Relaxed structures: R-3c TeO3(0001) on P63/mmc GaS(0001)

4 cells of TeO3(0001) on 7 of GaS(0001), with [1-210] along [5-4-10]; the film is strained by −3.1% and −3.1% in the plane and +1.1% along its normal. The learned potential PET-MAD placed the film on the substrate, for up to three pairs of terminations. DFT then relaxed up to 6 Å on each side of the interface, with the rest of the substrate held and the rest of the film rigid, and the same atoms of each slab alone.

The interface (42 Ga, 108 O, 42 S and 36 Te atoms), relaxed in r2SCAN+rVV10:
228
Lattice="-1.7892 9.2969 0 -7.1568 -6.198 0 0 0 56" pbc="T T F"
S -7.157 -4.129 6.665
S -5.368 -1.03 6.665
S -1.789 -1.03 6.665
S -7.157 2.069 6.665
S -3.578 2.069 6.665
S -5.367 5.168 6.665
S -1.789 5.168 6.665
Ga -7.157 -2.063 7.745
Ga -3.579 -2.063 7.745
Ga -5.368 1.036 7.745
Ga -1.789 1.036 7.745
Ga -7.157 4.135 7.745
Ga -3.579 4.135 7.745
Ga -1.789 7.234 7.745
Ga -7.155 -2.067 10.191
Ga -3.576 -2.066 10.191
Ga -5.366 1.032 10.191
Ga -1.787 1.032 10.191
Ga -7.155 4.131 10.191
Ga -3.576 4.131 10.191
Ga -1.787 7.23 10.191
S -7.157 -4.132 11.267
S -5.368 -1.033 11.267
S -1.789 -1.033 11.267
S -7.157 2.066 11.267
S -3.578 2.066 11.267
S -5.368 5.165 11.267
S -1.789 5.165 11.267
S -7.157 -2.066 14.419
S -3.578 -2.066 14.419
S -5.368 1.033 14.419
S -1.789 1.033 14.419
S -7.157 4.132 14.419
S -3.578 4.132 14.419
S -1.789 7.231 14.419
Ga -7.157 -4.132 15.492
Ga -5.368 -1.033 15.492
Ga -1.789 -1.033 15.492
Ga -7.157 2.066 15.492
Ga -3.578 2.066 15.492
Ga -5.368 5.165 15.492
Ga -1.789 5.165 15.492
Ga -7.157 -4.132 17.929
Ga -5.368 -1.033 17.929
Ga -1.789 -1.033 17.929
Ga -7.157 2.066 17.929
Ga -3.578 2.066 17.929
Ga -5.368 5.165 17.929
Ga -1.789 5.165 17.929
S -7.157 -2.066 19.003
S -3.578 -2.066 19.003
S -5.368 1.033 19.003
S -1.789 1.033 19.003
S -7.157 4.132 19.003
S -3.578 4.132 19.003
S -1.789 7.231 19.003
S -7.157 -4.132 22.154
S -5.368 -1.033 22.154
S -1.789 -1.033 22.154
S -7.157 2.066 22.154
S -3.578 2.066 22.154
S -5.368 5.165 22.154
S -1.789 5.165 22.154
Ga -3.602 -2.032 23.101
Ga -5.364 0.994 23.182
Ga -1.748 1.051 23.209
Ga -7.191 4.141 23.18
Ga -3.544 4.146 23.181
Ga -1.796 7.194 23.159
Ga -7.163 -2.03 23.643
Ga -3.507 -2.023 25.478
Ga -5.388 0.98 25.622
Ga -3.464 3.962 25.636
Ga -7.193 4.057 25.63
Ga -1.744 7.231 25.576
Ga -1.784 1.007 25.666
S -5.298 5.183 26.496
S -1.77 -1.097 26.684
S -7.151 1.99 26.742
S -3.606 1.961 26.748
S -5.135 -1.058 26.923
S -1.938 5.271 26.931
S -7.096 -4.46 26.986
Ga -7.195 -2.22 27.358
O -5.311 5.675 27.955
O -4.405 -0.783 28.249
O -2.415 5.694 28.318
O -1.965 2.714 28.768
O -7.135 -1.764 29.146
O -5.58 3.026 29.149
Te -5.955 4.622 29.962
Te -1.296 3.539 30.221
Te -5.197 0.499 30.266
Te -2.341 8.06 30.255
O -3.506 0.038 31.051
O -0.933 0.35 31.202
O -7.927 1.423 31.19
O -4.378 4.498 31.163
O -1.826 5.09 31.153
O -3.551 7.02 31.221
O -7.092 -3.282 31.341
O -4.466 -2.717 31.321
O -2.539 2.488 31.345
O -6.201 -0.653 31.381
O -7.13 3.899 31.374
O -5.327 1.887 31.558
Te -5.823 -2.247 32.414
Te -2.377 0.929 32.394
Te -3.317 5.471 32.389
Te -6.844 2.454 32.517
O -2.139 -0.672 33.435
O -7.358 -1.69 33.501
O -1.155 1.842 33.539
O -3.005 3.977 33.533
O -4.715 6.069 33.533
O -2.049 6.466 33.453
O -5.679 -3.785 33.574
O -4.735 -1.192 33.602
O -6.605 0.899 33.576
O -3.803 1.408 33.57
O -8.348 2.939 33.562
O -5.636 3.449 33.6
Te -7.736 -0.196 34.639
Te -6.839 -4.807 34.664
Te -3.253 -1.701 34.652
Te -4.151 2.935 34.671
O -7.131 -3.277 35.771
O -4.443 -2.74 35.772
O -6.252 -0.682 35.772
O -3.553 -0.178 35.771
O -0.865 0.359 35.772
O -8.026 1.372 35.771
O -5.338 1.909 35.772
O -2.673 2.417 35.772
O -7.146 3.967 35.772
O -4.447 4.471 35.771
O -1.759 5.007 35.772
O -3.568 7.066 35.772
Te -5.047 0.35 36.863
Te -1.468 3.449 36.863
Te -5.941 4.998 36.863
Te -2.363 8.097 36.863
O -5.648 -3.771 37.956
O -7.421 -1.718 37.955
O -4.757 -1.208 37.956
O -2.069 -0.672 37.956
O -6.542 0.878 37.956
O -3.843 1.381 37.955
O -1.178 1.891 37.956
O -8.316 2.931 37.955
O -5.651 3.44 37.956
O -2.964 3.977 37.956
O -4.737 6.03 37.955
O -2.073 6.539 37.956
Te -5.942 -2.233 39.061
Te -2.363 0.866 39.061
Te -6.836 2.416 39.061
Te -3.258 5.515 39.061
O -7.127 -3.256 40.167
O -4.462 -2.748 40.167
O -6.236 -0.694 40.166
O -3.548 -0.157 40.167
O -0.884 0.351 40.167
O -8.021 1.392 40.167
O -5.357 1.901 40.167
O -2.658 2.405 40.166
O -7.131 3.954 40.166
O -4.443 4.491 40.167
O -1.779 5 40.167
O -3.553 7.053 40.166
Te -6.836 -4.815 41.259
Te -3.258 -1.716 41.259
Te -7.731 -0.166 41.259
Te -4.152 2.933 41.259
O -5.632 -3.784 42.35
O -7.441 -1.725 42.352
O -4.753 -1.188 42.351
O -2.053 -0.685 42.35
O -6.526 0.865 42.35
O -3.862 1.374 42.352
O -1.175 1.911 42.351
O -8.335 2.924 42.352
O -5.648 3.46 42.351
O -2.948 3.964 42.35
O -4.757 6.023 42.352
O -2.069 6.559 42.351
Te -1.471 3.456 43.438
Te -5.944 5.005 43.438
Te -5.044 0.341 43.479
Te -2.36 8.089 43.479
O -7.176 -3.264 44.568
O -4.437 -2.768 44.602
O -6.194 -0.737 44.636
O -3.564 -0.12 44.645
O -0.88 0.321 44.62
O -8.037 1.43 44.645
O -5.353 1.87 44.62
O -2.657 2.432 44.555
O -7.13 3.982 44.555
O -4.492 4.483 44.568
O -1.753 4.979 44.602
O -3.511 7.01 44.636
Te -5.952 -2.334 45.69
Te -2.337 0.946 45.697
Te -6.81 2.496 45.697
Te -3.268 5.413 45.69
O -5.713 -3.841 46.767
O -2.014 -0.677 46.77
O -6.487 0.873 46.77
O -1.128 1.917 46.82
O -5.601 3.467 46.82
O -3.029 3.907 46.767
O -7.386 -1.777 46.954
O -4.852 -1.261 46.964
O -3.716 1.302 46.988
O -8.189 2.852 46.988
O -4.702 5.97 46.954
O -2.168 6.486 46.964
Te -3.221 -1.674 47.78
Te -7.694 -0.125 47.78
Te -6.922 -4.911 48.086
Te -4.238 2.836 48.086
O -0.877 0.259 49.092
O -5.351 1.809 49.092
O -5.894 -4.036 49.298
O -3.211 3.711 49.298
O -3.242 -1.663 49.549
O -7.715 -0.114 49.549

The strained slab of R-3c TeO3(0001) alone (108 O and 36 Te atoms), relaxed in r2SCAN+rVV10:
144
Lattice="-1.7892 9.2969 0 -7.1568 -6.198 0 0 0 34.56" pbc="T T F"
O -4.862 0.285 6.825
O -2.176 8.032 6.824
O -2.166 2.633 7.04
O -6.619 4.165 7.04
O -7.174 -1.616 7.334
O -4.493 6.139 7.335
Te -1.172 3.533 8.217
Te -5.641 5.082 8.217
Te -4.938 0.253 8.579
Te -2.254 7.999 8.579
O -4.441 -2.712 9.354
O -3.304 -0.13 9.393
O -0.769 0.35 9.405
O -7.776 1.42 9.393
O -5.241 1.901 9.406
O -1.756 5.037 9.355
O -7.036 -3.31 9.565
O -2.407 2.448 9.608
O -6.879 4.001 9.61
O -4.35 4.437 9.565
O -6.108 -0.7 9.656
O -3.425 7.047 9.655
Te -5.8 -2.364 10.639
Te -2.194 0.946 10.644
Te -6.667 2.497 10.643
Te -3.116 5.384 10.64
O -7.235 -1.718 11.741
O -4.573 -1.315 11.711
O -1.969 -0.648 11.717
O -6.444 0.902 11.715
O -4.551 6.029 11.741
O -1.89 6.433 11.711
O -5.5 -3.823 11.808
O -3.693 1.374 11.757
O -0.974 1.837 11.799
O -8.166 2.924 11.757
O -5.446 3.388 11.798
O -2.816 3.924 11.807
Te -6.671 -4.861 12.898
Te -3.093 -1.744 12.852
Te -7.566 -0.194 12.852
Te -3.988 2.886 12.898
O -6.966 -3.313 13.99
O -4.278 -2.776 13.991
O -6.086 -0.718 13.992
O -3.387 -0.214 13.99
O -0.699 0.323 13.991
O -7.86 1.336 13.99
O -5.172 1.873 13.991
O -2.508 2.381 13.992
O -6.981 3.931 13.992
O -4.282 4.435 13.99
O -1.594 4.971 13.991
O -3.403 7.03 13.992
Te -4.882 0.314 15.083
Te -1.303 3.413 15.083
Te -5.776 4.963 15.083
Te -2.198 8.062 15.083
O -5.482 -3.807 16.175
O -7.256 -1.754 16.174
O -4.592 -1.244 16.176
O -1.904 -0.708 16.175
O -6.377 0.842 16.175
O -3.677 1.345 16.174
O -1.013 1.855 16.176
O -8.15 2.895 16.174
O -5.486 3.404 16.176
O -2.799 3.941 16.175
O -4.572 5.994 16.174
O -1.908 6.503 16.176
Te -5.776 -2.269 17.281
Te -2.198 0.83 17.281
Te -6.671 2.38 17.281
Te -3.093 5.479 17.281
O -6.962 -3.292 18.386
O -4.297 -2.784 18.387
O -6.071 -0.73 18.386
O -3.383 -0.193 18.386
O -0.719 0.315 18.387
O -7.856 1.356 18.386
O -5.192 1.865 18.387
O -2.493 2.369 18.386
O -6.966 3.918 18.386
O -4.278 4.455 18.386
O -1.613 4.964 18.387
O -3.387 7.017 18.386
Te -6.671 -4.851 19.478
Te -3.092 -1.752 19.478
Te -7.565 -0.203 19.478
Te -3.987 2.896 19.478
O -5.467 -3.82 20.57
O -7.275 -1.761 20.571
O -4.588 -1.224 20.571
O -1.888 -0.721 20.57
O -6.361 0.829 20.57
O -3.697 1.338 20.571
O -1.009 1.875 20.571
O -8.17 2.888 20.571
O -5.482 3.424 20.571
O -2.783 3.928 20.57
O -4.592 5.987 20.571
O -1.904 6.523 20.571
Te -4.878 0.305 21.698
Te -1.306 3.42 21.657
Te -5.779 4.969 21.657
Te -2.195 8.053 21.698
O -7.011 -3.3 22.788
O -4.272 -2.804 22.822
O -0.714 0.285 22.839
O -5.187 1.834 22.839
O -2.492 2.396 22.774
O -6.965 3.946 22.774
O -4.327 4.447 22.788
O -1.588 4.944 22.822
O -6.029 -0.773 22.856
O -3.399 -0.156 22.865
O -7.872 1.394 22.865
O -3.345 6.974 22.856
Te -5.787 -2.37 23.91
Te -2.172 0.91 23.917
Te -6.645 2.46 23.917
Te -3.103 5.377 23.91
O -5.548 -3.877 24.987
O -1.848 -0.713 24.99
O -6.321 0.837 24.99
O -0.963 1.881 25.039
O -5.436 3.431 25.039
O -2.864 3.871 24.987
O -7.221 -1.813 25.173
O -4.687 -1.297 25.184
O -3.551 1.266 25.208
O -8.024 2.816 25.208
O -4.537 5.934 25.173
O -2.003 6.45 25.184
Te -3.055 -1.71 26
Te -7.529 -0.161 26
Te -6.757 -4.947 26.305
Te -4.073 2.8 26.305
O -0.712 0.223 27.311
O -5.185 1.773 27.311
O -5.729 -4.072 27.518
O -3.045 3.675 27.518
O -3.077 -1.699 27.768
O -7.55 -0.15 27.768
